Relaxed structures from a DFT study of the etch step (*O)3HfF + HF(g) + H2O(g) → (*O)2HfF2···*OH + H2O(g) (HF adding across the Hf-O back bond, with H2O as the proton's relay; Hf in place of the reacting Si atom) on α-cristobalite SiO2(101) with 4.9 single silanols per nm²

They can include metastable forms, forms that only their symmetry keeps from distorting, and reference structures, such as a clean host or a free molecule. Many lattices were held, and may come from another functional. Learned potentials proposed many of the starting structures, and made any amorphous part.

A slab (2 F, 18 H, 1 Hf, 64 O and 31 Si atoms), relaxed in r2SCAN+rVV10 with the first 40 atoms held:
116
Lattice="12.8567 0 0 -2.0524 12.6918 0 0 0 25" pbc="T T F"
H 7.08 2.814 6
H 3.353 5.987 6
H -0.375 9.16 6
H 8.755 12.333 6
H 1.73 0.184 6.474
H 10.859 3.357 6.474
H 7.132 6.53 6.474
H 3.405 9.703 6.474
O 5.86 1.102 7.332
O 2.133 4.275 7.332
O 11.262 7.448 7.332
O 7.535 10.621 7.332
Si 6.589 2.542 7.355
Si 2.862 5.715 7.355
Si -0.866 8.888 7.355
Si 8.264 12.061 7.355
Si 2.254 0.295 7.843
O 9.267 0.518 7.774
Si 11.383 3.467 7.843
O 5.539 3.691 7.774
Si 7.656 6.64 7.843
O 1.812 6.864 7.774
Si 3.929 9.813 7.843
O 10.941 10.037 7.774
O 0 2.816 7.898
O 9.129 5.989 7.898
O 5.402 9.162 7.898
O 1.675 12.335 7.898
Si 5.232 0.017 8.345
O 2.383 1.84 8.29
Si 1.505 3.19 8.345
O 11.512 5.013 8.29
Si 10.634 6.363 8.345
O 7.785 8.186 8.29
Si 6.907 9.536 8.345
O 4.058 11.358 8.29
O 7.806 2.577 8.414
O 4.078 5.75 8.414
O 0.351 8.923 8.414
O 9.481 12.096 8.414
Si 9.102 1.719 8.836
Si 1.648 8.066 8.844
Si 10.777 11.236 8.844
O 10.41 2.668 8.87
Si 5.378 4.892 8.858
O 6.683 5.844 8.864
O 2.954 9.018 8.867
O -0.776 12.193 8.866
O 1.544 3.858 9.814
O 10.675 7.019 9.818
O 6.955 10.151 9.837
O 5.273 0.624 9.85
O 8.897 1.116 10.329
O 1.423 7.476 10.328
O 10.544 10.645 10.325
O 5.2 4.317 10.358
O 1.725 11.679 11.237
Si 4.531 0.423 11.273
O 0.238 2.194 11.324
Si 0.948 3.647 11.291
O 9.203 5.417 11.254
Si 10.035 6.803 11.281
O 5.636 8.4 11.277
Si 6.352 9.857 11.306
O 3.476 1.64 11.484
O -0.106 4.813 11.636
O 9.059 8.027 11.646
O 5.329 11.017 11.734
Si 9.561 1.424 11.755
Si 1.999 7.677 11.825
Si -1.727 10.83 11.819
O 11.004 0.73 11.93
Si 5.728 4.451 11.888
O 3.465 7.025 11.939
O -0.287 10.123 11.938
O 7.219 3.84 12.04
O 9.699 2.994 12.064
O 2.134 9.242 12.21
O -1.508 12.401 12.153
Si 12.536 1.055 12.312
Si 8.746 4.288 12.32
Si 1.217 10.571 12.309
O 2.132 3.719 12.392
O 5.807 5.993 12.359
O 11.211 6.78 12.388
Si 4.986 7.384 12.367
O 7.515 9.934 12.436
O 5.54 0.494 12.544
Si 3.369 2.716 12.697
O 4.721 3.592 12.825
Si -0.314 5.96 12.767
O 0.984 6.921 12.837
Si 8.862 9.127 12.824
O 8.612 0.747 12.925
O 10.107 10.158 12.865
Hf 4.907 12.09 13.299
H 9.107 0.936 13.831
O 8.883 4.814 13.842
O 1.271 11.206 13.808
O 12.57 1.551 13.874
O 5.106 8.006 13.858
O 2.949 1.951 14.079
H 4.628 8.828 14.053
F 3.909 10.609 14.144
H 3.306 1.063 14.205
H 9.766 4.965 14.201
O -0.64 5.31 14.221
H 0.599 1.662 14.251
O 8.761 8.479 14.299
H 2.056 10.923 14.302
H 7.988 7.941 14.497
H 0.081 4.93 14.727
H 10.923 1.272 14.811
O 9.962 1.275 14.984
F 5.632 12.424 15.084
H 9.76 0.592 15.635

A slab (2 F, 18 H, 1 Hf, 64 O and 31 Si atoms), relaxed in r2SCAN+rVV10 with the first 40 atoms held:
116
Lattice="12.8567 0 0 -2.0524 12.6918 0 0 0 25" pbc="T T F"
H 7.08 2.814 6
H 3.353 5.987 6
H -0.375 9.16 6
H 8.755 12.333 6
H 1.73 0.184 6.474
H 10.859 3.357 6.474
H 7.132 6.53 6.474
H 3.405 9.703 6.474
O 5.86 1.102 7.332
O 2.133 4.275 7.332
O 11.262 7.448 7.332
O 7.535 10.621 7.332
Si 6.589 2.542 7.355
Si 2.862 5.715 7.355
Si -0.866 8.888 7.355
Si 8.264 12.061 7.355
Si 2.254 0.295 7.843
O 9.267 0.518 7.774
Si 11.383 3.467 7.843
O 5.539 3.691 7.774
Si 7.656 6.64 7.843
O 1.812 6.864 7.774
Si 3.929 9.813 7.843
O 10.941 10.037 7.774
O 0 2.816 7.898
O 9.129 5.989 7.898
O 5.402 9.162 7.898
O 1.675 12.335 7.898
Si 5.232 0.017 8.345
O 2.383 1.84 8.29
Si 1.505 3.19 8.345
O 11.512 5.013 8.29
Si 10.634 6.363 8.345
O 7.785 8.186 8.29
Si 6.907 9.536 8.345
O 4.058 11.358 8.29
O 7.806 2.577 8.414
O 4.078 5.75 8.414
O 0.351 8.923 8.414
O 9.481 12.096 8.414
Si 5.374 4.895 8.839
Si 9.106 1.713 8.855
O 10.404 2.679 8.863
O 6.686 5.837 8.872
Si 1.653 8.066 8.852
O 2.954 9.021 8.867
Si 10.778 11.24 8.85
O -0.773 12.191 8.864
O 5.265 0.63 9.839
O 1.577 3.889 9.799
O 10.634 6.97 9.842
O 6.919 10.178 9.821
O 8.945 1.118 10.347
O 5.128 4.313 10.332
O 10.569 10.673 10.347
O 1.465 7.494 10.353
Si 4.516 0.42 11.249
O 0.254 2.186 11.219
O 1.666 11.696 11.225
Si 0.954 3.64 11.258
Si 10.042 6.851 11.335
O 5.612 8.427 11.263
Si 6.263 9.923 11.276
O 3.475 1.659 11.443
O 9.189 5.48 11.481
O -0.1 4.806 11.612
O 9.081 8.101 11.637
O 5.186 11.037 11.674
Si 9.544 1.371 11.835
Si 5.699 4.469 11.825
O 7.171 3.809 11.946
Si 1.998 7.688 11.872
Si -1.752 10.877 11.86
O 11.035 0.772 11.978
O -0.322 10.143 12.037
O 9.662 2.976 12.083
O 3.477 7.077 12.054
O -1.503 12.44 12.208
Si 12.563 1.124 12.314
Si 8.684 4.223 12.336
O 5.803 5.993 12.321
O 2.091 9.257 12.271
Si 1.199 10.603 12.319
O 2.132 3.702 12.382
O 11.262 6.846 12.392
Si 5.025 7.419 12.387
O 7.452 10.014 12.382
O 5.514 0.49 12.503
Si 3.368 2.703 12.673
O 4.739 3.597 12.836
Si -0.314 5.934 12.762
Si 8.787 9.204 12.797
O 8.606 0.677 12.928
O 0.984 6.897 12.856
O 10.047 10.217 12.883
Hf 5.001 12.229 13.25
O -0.129 1.788 13.797
O 1.398 11.345 13.768
O 5.299 7.998 13.874
O 8.579 4.529 13.953
H 3.394 1.028 14.149
O 3.054 1.931 14.073
H 5.071 8.922 14.093
H 0.761 1.73 14.173
H 5.819 3.207 14.222
O -0.661 5.207 14.174
O 8.585 8.51 14.245
H -0.342 4.304 14.29
H 9.37 4.834 14.413
H 7.678 8.246 14.447
F 4.897 10.67 14.444
H 7.33 3.521 14.648
H 1.375 10.789 14.552
O 6.511 3.018 14.902
F 6.731 0.677 14.993
H 6.66 1.908 14.954

A slab (2 F, 18 H, 1 Hf, 64 O and 31 Si atoms), relaxed in r2SCAN+rVV10 with the first 40 atoms held:
116
Lattice="12.8567 0 0 -2.0524 12.6918 0 0 0 25" pbc="T T F"
H 7.08 2.814 6
H 3.353 5.987 6
H -0.375 9.16 6
H 8.755 12.333 6
H 1.73 0.184 6.474
H 10.859 3.357 6.474
H 7.132 6.53 6.474
H 3.405 9.703 6.474
O 5.86 1.102 7.332
O 2.133 4.275 7.332
O 11.262 7.448 7.332
O 7.535 10.621 7.332
Si 6.589 2.542 7.355
Si 2.862 5.715 7.355
Si -0.866 8.888 7.355
Si 8.264 12.061 7.355
Si 2.254 0.295 7.843
O 9.267 0.518 7.774
Si 11.383 3.467 7.843
O 5.539 3.691 7.774
Si 7.656 6.64 7.843
O 1.812 6.864 7.774
Si 3.929 9.813 7.843
O 10.941 10.037 7.774
O 0 2.816 7.898
O 9.129 5.989 7.898
O 5.402 9.162 7.898
O 1.675 12.335 7.898
Si 5.232 0.017 8.345
O 2.383 1.84 8.29
Si 1.505 3.19 8.345
O 11.512 5.013 8.29
Si 10.634 6.363 8.345
O 7.785 8.186 8.29
Si 6.907 9.536 8.345
O 4.058 11.358 8.29
O 7.806 2.577 8.414
O 4.078 5.75 8.414
O 0.351 8.923 8.414
O 9.481 12.096 8.414
Si 5.379 4.895 8.844
Si 1.652 8.064 8.849
Si 9.107 1.717 8.862
O 10.409 2.676 8.863
O 6.683 5.845 8.868
O 2.953 9.022 8.867
Si 10.777 11.238 8.852
O -0.775 12.193 8.866
O 5.207 0.626 9.848
O 1.549 3.888 9.794
O 10.683 7.009 9.819
O 6.911 10.168 9.826
O 5.189 4.307 10.344
O 1.462 7.464 10.339
O 10.562 10.67 10.349
O 8.936 1.179 10.377
O 0.204 2.195 11.243
Si 0.892 3.657 11.237
O 5.527 8.443 11.249
Si 4.477 0.435 11.278
O 9.15 5.43 11.251
Si 9.996 6.814 11.257
Si 6.22 9.919 11.265
O 1.623 11.713 11.277
O 3.427 1.672 11.496
O 9.017 8.055 11.55
O -0.172 4.821 11.562
O 5.165 11.056 11.645
Si 9.505 1.407 11.884
Si 5.718 4.489 11.857
Si 1.962 7.666 11.865
Si 11.065 10.847 11.877
O 10.994 0.796 12.023
O 7.186 3.859 12.09
O 3.434 7.048 12.094
O -0.353 10.138 12.074
O 9.632 2.997 12.22
O 2.06 9.238 12.236
Si 12.534 1.118 12.336
O 2.073 3.754 12.347
Si 8.722 4.318 12.349
O 5.802 6.028 12.31
Si 1.176 10.587 12.349
O -1.581 12.411 12.252
O 11.148 6.786 12.395
Si 4.983 7.426 12.389
O 7.404 9.967 12.385
O 5.511 0.512 12.502
Si 3.328 2.792 12.654
Si -0.381 5.925 12.738
Si 8.733 9.124 12.738
O 4.699 3.65 12.824
O 0.911 6.891 12.828
O 8.567 0.668 12.948
O 9.999 10.128 12.862
Hf 4.97 12.212 13.245
O 0.016 1.709 13.827
O 8.971 4.919 13.848
O 1.416 11.256 13.815
O 5.282 8.005 13.871
H -0.286 2.602 14.036
H 8.717 5.838 14.01
O 3.102 2.129 14.142
O 8.489 8.3 14.126
H 5.056 8.934 14.085
O -0.61 5.146 14.151
H 2.217 1.773 14.319
H 11.32 5.099 14.422
H 7.557 8.267 14.387
F 4.913 10.595 14.38
H 5.634 3.033 14.627
H 1.425 10.668 14.574
H 4.416 2.181 15.042
F 6.644 0.463 15.083
H 5.986 1.481 15.222
O 5.359 2.407 15.32

A slab (2 F, 18 H, 1 Hf, 64 O and 31 Si atoms), relaxed in r2SCAN+rVV10 with the first 40 atoms held:
116
Lattice="12.8567 0 0 -2.0524 12.6918 0 0 0 25" pbc="T T F"
H 7.08 2.814 6
H 3.353 5.987 6
H -0.375 9.16 6
H 8.755 12.333 6
H 1.73 0.184 6.474
H 10.859 3.357 6.474
H 7.132 6.53 6.474
H 3.405 9.703 6.474
O 5.86 1.102 7.332
O 2.133 4.275 7.332
O 11.262 7.448 7.332
O 7.535 10.621 7.332
Si 6.589 2.542 7.355
Si 2.862 5.715 7.355
Si -0.866 8.888 7.355
Si 8.264 12.061 7.355
Si 2.254 0.295 7.843
O 9.267 0.518 7.774
Si 11.383 3.467 7.843
O 5.539 3.691 7.774
Si 7.656 6.64 7.843
O 1.812 6.864 7.774
Si 3.929 9.813 7.843
O 10.941 10.037 7.774
O 0 2.816 7.898
O 9.129 5.989 7.898
O 5.402 9.162 7.898
O 1.675 12.335 7.898
Si 5.232 0.017 8.345
O 2.383 1.84 8.29
Si 1.505 3.19 8.345
O 11.512 5.013 8.29
Si 10.634 6.363 8.345
O 7.785 8.186 8.29
Si 6.907 9.536 8.345
O 4.058 11.358 8.29
O 7.806 2.577 8.414
O 4.078 5.75 8.414
O 0.351 8.923 8.414
O 9.481 12.096 8.414
Si 9.104 1.713 8.847
Si 5.379 4.894 8.849
Si 10.778 11.238 8.849
O 10.404 2.675 8.867
O 6.685 5.845 8.866
Si 1.651 8.066 8.85
O 2.953 9.022 8.867
O -0.775 12.193 8.864
O 5.234 0.636 9.839
O 1.558 3.894 9.796
O 10.646 6.999 9.828
O 6.924 10.175 9.824
O 8.925 1.099 10.338
O 5.206 4.309 10.346
O 1.453 7.487 10.346
O 10.565 10.662 10.341
Si 4.456 0.46 11.241
O 0.186 2.212 11.198
Si 0.902 3.66 11.244
O 1.623 11.727 11.234
Si 10.011 6.879 11.301
O 5.53 8.517 11.295
Si 6.259 9.975 11.285
O 3.431 1.706 11.439
O 9.145 5.51 11.391
O -0.152 4.838 11.572
O 9.054 8.131 11.604
O 5.265 11.168 11.667
Si 9.538 1.399 11.8
Si 5.691 4.496 11.878
Si 1.974 7.693 11.866
Si -1.76 10.883 11.853
O 11.007 0.775 11.996
O 9.649 3.005 12.021
O -0.333 10.154 12.049
O 7.172 3.861 12.105
O 3.447 7.076 12.066
O 2.079 9.267 12.244
O -1.522 12.453 12.169
Si 12.547 1.134 12.302
Si 8.71 4.282 12.323
O 5.804 6.052 12.286
Si 1.189 10.614 12.326
O 2.049 3.722 12.388
O 11.2 6.852 12.394
Si 4.991 7.449 12.393
O 7.441 10.027 12.401
O 5.46 0.53 12.498
Si 3.324 2.762 12.672
Si -0.359 5.954 12.735
O 4.656 3.673 12.811
O 0.938 6.915 12.842
Si 8.779 9.213 12.789
O 10.036 10.229 12.876
O 8.6 0.793 12.979
Hf 4.911 12.283 13.271
O -0.127 1.778 13.788
O 1.411 11.318 13.784
O 8.89 4.625 13.933
O 5.254 8.009 13.891
H 8.8 1.647 14.144
H 0.779 1.744 14.133
O 2.954 1.987 14.06
O -0.736 5.217 14.14
H 4.967 8.917 14.1
H 9.741 5.017 14.189
O 8.595 8.497 14.229
H 3.456 1.186 14.257
H -0.314 4.371 14.323
F 4.595 10.656 14.323
H 7.695 8.211 14.433
H 1.604 10.739 14.527
H 8.649 3.191 14.755
F 6.853 0.615 15.026
O 8.686 2.223 15.025
H 7.798 1.833 15.301

A slab (2 F, 16 H, 1 Hf, 63 O and 31 Si atoms), relaxed in r2SCAN+rVV10 with the first 40 atoms held:
113
Lattice="12.8567 0 0 -2.0524 12.6918 0 0 0 25" pbc="T T F"
H 7.08 2.814 6
H 3.353 5.987 6
H -0.375 9.16 6
H 8.755 12.333 6
H 1.73 0.184 6.474
H 10.859 3.357 6.474
H 7.132 6.53 6.474
H 3.405 9.703 6.474
O 5.86 1.102 7.332
O 2.133 4.275 7.332
O 11.262 7.448 7.332
O 7.535 10.621 7.332
Si 6.589 2.542 7.355
Si 2.862 5.715 7.355
Si -0.866 8.888 7.355
Si 8.264 12.061 7.355
Si 2.254 0.295 7.843
O 9.267 0.518 7.774
Si 11.383 3.467 7.843
O 5.539 3.691 7.774
Si 7.656 6.64 7.843
O 1.812 6.864 7.774
Si 3.929 9.813 7.843
O 10.941 10.037 7.774
O 0 2.816 7.898
O 9.129 5.989 7.898
O 5.402 9.162 7.898
O 1.675 12.335 7.898
Si 5.232 0.017 8.345
O 2.383 1.84 8.29
Si 1.505 3.19 8.345
O 11.512 5.013 8.29
Si 10.634 6.363 8.345
O 7.785 8.186 8.29
Si 6.907 9.536 8.345
O 4.058 11.358 8.29
O 7.806 2.577 8.414
O 4.078 5.75 8.414
O 0.351 8.923 8.414
O 9.481 12.096 8.414
Si 5.378 4.89 8.844
Si 9.106 1.716 8.859
O 10.408 2.67 8.865
O 6.674 5.855 8.863
Si 1.65 8.064 8.85
O 2.954 9.024 8.867
Si 10.78 11.238 8.851
O -0.772 12.19 8.863
O 5.276 0.615 9.848
O 1.566 3.901 9.79
O 10.639 7.042 9.812
O 6.892 10.15 9.839
O 5.197 4.256 10.313
O 1.468 7.476 10.342
O 10.568 10.67 10.346
O 8.924 1.105 10.356
H 5.412 11.968 10.793
O 0.196 2.226 11.195
Si 0.91 3.674 11.24
Si 4.492 0.484 11.262
O 9.116 5.517 11.273
Si 9.98 6.881 11.278
Si 6.302 10.002 11.331
O 1.65 11.757 11.251
O 3.482 1.74 11.45
O 5.446 8.651 11.499
O 5.334 11.343 11.532
O -0.139 4.857 11.561
O 9.033 8.142 11.625
Si 9.533 1.464 11.844
Si 5.717 4.499 11.826
Si 1.953 7.704 11.871
Si -1.746 10.906 11.855
O 11.002 0.818 12.004
O 9.669 3.067 11.988
O -0.315 10.185 12.046
O 7.187 3.882 12.059
O 5.811 6.085 12.112
O 3.415 7.065 12.119
O 2.086 9.281 12.206
O -1.53 12.477 12.167
Si 12.543 1.162 12.307
Si 8.72 4.338 12.315
Si 1.209 10.634 12.327
O 2.062 3.74 12.378
O 11.167 6.837 12.375
Si 4.96 7.419 12.434
O 7.486 10.104 12.402
O 5.527 0.542 12.48
Si 3.353 2.809 12.674
Si -0.382 5.96 12.728
O 4.67 3.743 12.803
O 0.895 6.957 12.84
Si 8.802 9.238 12.808
O 10.069 10.235 12.885
O 8.583 0.831 12.963
Hf 4.953 12.541 13.534
O -0.106 1.814 13.785
O 8.874 4.831 13.846
O 1.45 11.316 13.79
O 5.25 7.864 13.967
H 0.798 1.764 14.133
O 2.997 2.061 14.075
O -0.719 5.219 14.135
F 5.053 10.712 14.103
H 9.759 5.034 14.175
H -0.366 4.332 14.275
O 8.593 8.564 14.257
H 3.605 1.382 14.388
H 7.695 8.283 14.47
H 1.403 10.742 14.56
H 4.913 7.307 14.673
F 6.536 0.654 15.199

A slab (2 F, 16 H, 1 Hf, 63 O and 31 Si atoms), relaxed in r2SCAN+rVV10 with the first 40 atoms held:
113
Lattice="12.8567 0 0 -2.0524 12.6918 0 0 0 25" pbc="T T F"
H 7.08 2.814 6
H 3.353 5.987 6
H -0.375 9.16 6
H 8.755 12.333 6
H 1.73 0.184 6.474
H 10.859 3.357 6.474
H 7.132 6.53 6.474
H 3.405 9.703 6.474
O 5.86 1.102 7.332
O 2.133 4.275 7.332
O 11.262 7.448 7.332
O 7.535 10.621 7.332
Si 6.589 2.542 7.355
Si 2.862 5.715 7.355
Si -0.866 8.888 7.355
Si 8.264 12.061 7.355
Si 2.254 0.295 7.843
O 9.267 0.518 7.774
Si 11.383 3.467 7.843
O 5.539 3.691 7.774
Si 7.656 6.64 7.843
O 1.812 6.864 7.774
Si 3.929 9.813 7.843
O 10.941 10.037 7.774
O 0 2.816 7.898
O 9.129 5.989 7.898
O 5.402 9.162 7.898
O 1.675 12.335 7.898
Si 5.232 0.017 8.345
O 2.383 1.84 8.29
Si 1.505 3.19 8.345
O 11.512 5.013 8.29
Si 10.634 6.363 8.345
O 7.785 8.186 8.29
Si 6.907 9.536 8.345
O 4.058 11.358 8.29
O 7.806 2.577 8.414
O 4.078 5.75 8.414
O 0.351 8.923 8.414
O 9.481 12.096 8.414
Si 5.378 4.892 8.848
Si 9.103 1.716 8.858
O 10.408 2.668 8.867
O 6.676 5.854 8.864
Si 1.65 8.064 8.856
O 2.953 9.025 8.865
Si 10.779 11.239 8.851
O -0.773 12.191 8.863
O 5.283 0.605 9.849
O 1.563 3.861 9.812
O 10.64 7.036 9.812
O 6.913 10.165 9.832
O 8.892 1.106 10.35
O 5.198 4.285 10.33
O 10.55 10.684 10.347
O 1.468 7.491 10.353
H 5.289 11.862 10.786
Si 4.475 0.427 11.242
O 0.157 2.186 11.205
O 1.622 11.71 11.193
Si 0.904 3.62 11.261
O 9.151 5.457 11.254
Si 9.985 6.841 11.274
Si 6.293 9.935 11.299
O 5.429 8.582 11.367
O 3.47 1.684 11.451
O 5.305 11.258 11.545
O -0.122 4.817 11.594
O 9.009 8.081 11.622
Si 9.491 1.419 11.844
Si 5.715 4.502 11.85
Si 1.95 7.707 11.889
Si 11.078 10.884 11.865
O 10.957 0.754 11.975
O 9.647 3.013 12.045
O -0.345 10.172 12.039
O 7.186 3.879 12.069
O 3.414 7.074 12.125
O 5.798 6.072 12.202
O 2.069 9.284 12.244
O -1.564 12.451 12.23
Si 12.482 1.127 12.31
Si 8.723 4.314 12.326
Si 1.178 10.626 12.329
O 2.044 3.624 12.418
O 11.172 6.812 12.367
Si 4.961 7.43 12.433
O 7.433 10.004 12.42
O 5.515 0.449 12.461
Si 3.377 2.746 12.681
Si -0.378 5.941 12.741
O 4.673 3.7 12.8
O 0.894 6.937 12.842
Si 8.779 9.17 12.811
O 8.536 0.758 12.95
O 10.019 10.201 12.868
Hf 4.925 12.451 13.521
O -0.238 1.804 13.789
O 8.882 4.851 13.841
O 1.424 11.255 13.806
O 5.293 7.91 13.937
H 1.118 12.154 13.975
O 3.162 1.923 14.08
F 5.034 10.603 14.133
H 9.769 5.052 14.168
O -0.737 5.213 14.15
H 5.108 8.836 14.17
H 0.595 1.666 14.253
H -0.409 4.317 14.287
O 8.623 8.499 14.265
H 7.801 8.03 14.454
H 3.907 1.915 14.691
F 6.487 0.6 15.162

A slab (2 F, 16 H, 1 Hf, 63 O and 31 Si atoms), relaxed in r2SCAN+rVV10 with the first 40 atoms held:
113
Lattice="12.8567 0 0 -2.0524 12.6918 0 0 0 25" pbc="T T F"
H 7.08 2.814 6
H 3.353 5.987 6
H -0.375 9.16 6
H 8.755 12.333 6
H 1.73 0.184 6.474
H 10.859 3.357 6.474
H 7.132 6.53 6.474
H 3.405 9.703 6.474
O 5.86 1.102 7.332
O 2.133 4.275 7.332
O 11.262 7.448 7.332
O 7.535 10.621 7.332
Si 6.589 2.542 7.355
Si 2.862 5.715 7.355
Si -0.866 8.888 7.355
Si 8.264 12.061 7.355
Si 2.254 0.294 7.843
O 9.266 0.518 7.774
Si 11.383 3.467 7.843
O 5.539 3.691 7.774
Si 7.656 6.64 7.843
O 1.812 6.864 7.774
Si 3.929 9.813 7.843
O 10.942 10.037 7.774
O 0 2.816 7.898
O 9.129 5.989 7.898
O 5.402 9.162 7.898
O 1.675 12.335 7.898
Si 5.232 0.017 8.345
O 2.383 1.84 8.29
Si 1.505 3.19 8.345
O 11.512 5.013 8.29
Si 10.634 6.363 8.345
O 7.785 8.186 8.29
Si 6.907 9.536 8.345
O 4.058 11.358 8.29
O 7.806 2.577 8.414
O 4.078 5.75 8.414
O 0.351 8.923 8.414
O 9.48 12.096 8.414
Si 5.378 4.892 8.85
Si 10.78 11.238 8.85
Si 9.106 1.716 8.86
O 10.408 2.67 8.867
O 6.676 5.855 8.864
Si 1.65 8.063 8.851
O 2.953 9.026 8.867
O -0.772 12.191 8.864
O 1.557 3.892 9.795
O 10.636 7.039 9.812
O 6.917 10.163 9.834
O 5.27 0.602 9.854
O 5.199 4.288 10.332
O 1.459 7.478 10.342
O 10.567 10.661 10.34
O 8.916 1.102 10.354
H 5.349 11.904 10.78
O 0.175 2.217 11.199
Si 0.895 3.663 11.244
Si 4.479 0.467 11.265
O 9.129 5.482 11.266
Si 9.974 6.859 11.273
Si 6.288 9.947 11.299
O 1.631 11.743 11.255
O 5.414 8.603 11.375
O 3.477 1.724 11.464
O 5.312 11.284 11.528
O -0.15 4.848 11.567
O 9.005 8.107 11.615
Si 9.512 1.439 11.849
Si 5.705 4.51 11.856
Si 1.946 7.696 11.872
Si 11.084 10.897 11.857
O 10.983 0.799 12.014
O 9.641 3.037 12.029
O 7.176 3.889 12.081
O 3.409 7.065 12.108
O -0.343 10.175 12.071
O 5.799 6.085 12.194
O 2.068 9.276 12.214
O -1.55 12.466 12.168
Si 12.524 1.152 12.312
Si 8.712 4.328 12.331
Si 1.185 10.623 12.336
O 2.046 3.721 12.382
O 11.159 6.836 12.371
Si 4.951 7.436 12.427
O 7.423 10.016 12.428
O 5.527 0.506 12.479
Si 3.34 2.798 12.685
Si -0.393 5.957 12.73
O 4.659 3.723 12.808
O 0.886 6.948 12.837
Si 8.78 9.193 12.807
O 8.556 0.768 12.948
O 10.014 10.232 12.862
Hf 4.939 12.465 13.508
O -0.126 1.796 13.792
O 1.438 11.311 13.795
O 8.883 4.851 13.85
O 5.258 7.914 13.938
H 0.777 1.751 14.141
O 2.979 2.05 14.085
O -0.751 5.228 14.138
H 5.099 8.85 14.149
F 4.966 10.597 14.086
H 9.777 5.025 14.174
H -0.353 4.37 14.323
O 8.644 8.523 14.264
H 3.6 1.396 14.425
H 7.855 8.002 14.449
H 1.333 10.757 14.572
F 6.566 0.54 15.197

A slab (2 F, 16 H, 1 Hf, 63 O and 31 Si atoms), relaxed in r2SCAN+rVV10 with the first 40 atoms held:
113
Lattice="12.8567 0 0 -2.0524 12.6918 0 0 0 25" pbc="T T F"
H 7.08 2.814 6
H 3.353 5.987 6
H -0.375 9.16 6
H 8.755 12.333 6
H 1.73 0.184 6.474
H 10.859 3.357 6.474
H 7.132 6.53 6.474
H 3.405 9.703 6.474
O 5.86 1.102 7.332
O 2.133 4.275 7.332
O 11.262 7.448 7.332
O 7.535 10.621 7.332
Si 6.589 2.542 7.355
Si 2.862 5.715 7.355
Si -0.866 8.888 7.355
Si 8.264 12.061 7.355
Si 2.254 0.295 7.843
O 9.267 0.518 7.774
Si 11.383 3.467 7.843
O 5.539 3.691 7.774
Si 7.656 6.64 7.843
O 1.812 6.864 7.774
Si 3.929 9.813 7.843
O 10.941 10.037 7.774
O 0 2.816 7.898
O 9.129 5.989 7.898
O 5.402 9.162 7.898
O 1.675 12.335 7.898
Si 5.232 0.017 8.345
O 2.383 1.84 8.29
Si 1.505 3.19 8.345
O 11.512 5.013 8.29
Si 10.634 6.363 8.345
O 7.785 8.186 8.29
Si 6.907 9.536 8.345
O 4.058 11.358 8.29
O 7.806 2.577 8.414
O 4.078 5.75 8.414
O 0.351 8.923 8.414
O 9.481 12.096 8.414
Si 9.106 1.721 8.839
Si 1.648 8.065 8.847
Si 10.776 11.237 8.846
O 10.409 2.674 8.87
Si 5.377 4.893 8.856
O 6.682 5.844 8.864
O 2.954 9.018 8.868
O -0.774 12.189 8.865
O 1.558 3.879 9.801
O 10.665 7.017 9.819
O 6.942 10.144 9.841
O 5.264 0.614 9.854
O 8.941 1.13 10.347
O 1.417 7.482 10.333
O 10.528 10.664 10.331
O 5.191 4.31 10.352
O 0.209 2.172 11.208
O 1.695 11.655 11.222
Si 4.492 0.403 11.258
Si 0.921 3.626 11.254
O 9.166 5.441 11.262
Si 10.02 6.817 11.281
O 5.61 8.381 11.271
Si 6.325 9.838 11.301
O 3.441 1.621 11.462
O -0.142 4.783 11.602
O 9.055 8.052 11.638
O 5.283 10.989 11.721
Si 9.581 1.463 11.781
Si 1.957 7.661 11.846
Si 11.095 10.855 11.832
Si 5.698 4.441 11.888
O 3.432 7.03 11.973
O -0.33 10.128 11.951
O 11.008 0.787 12.05
O 9.669 3.027 12.106
O 7.192 3.84 12.054
O -1.529 12.419 12.175
Si 12.57 1.112 12.328
Si 8.708 4.322 12.336
O 2.078 9.226 12.25
Si 1.176 10.566 12.312
O 2.085 3.681 12.378
O 5.772 5.981 12.362
O 11.196 6.778 12.387
Si 4.96 7.376 12.374
O 7.475 9.927 12.441
O 5.491 0.469 12.537
Si 3.334 2.695 12.681
O 4.684 3.574 12.808
Si -0.353 5.909 12.755
O 0.94 6.879 12.832
Si 8.834 9.137 12.827
O 8.548 0.753 12.885
O 10.064 10.185 12.869
Hf 4.823 12.035 13.286
H 8.807 0.893 13.814
O -0.094 1.747 13.81
O 1.245 11.245 13.794
O 8.836 4.851 13.857
O 5.116 7.999 13.862
H 0.817 1.737 14.147
O 2.929 1.922 14.061
H 4.609 8.793 14.087
H 3.283 1.032 14.19
H 9.715 5.081 14.187
O -0.706 5.208 14.177
F 3.882 10.577 14.195
O 8.731 8.474 14.293
H 1.954 10.89 14.348
H -0.281 4.372 14.396
H 7.933 7.981 14.507
F 5.621 12.542 14.996
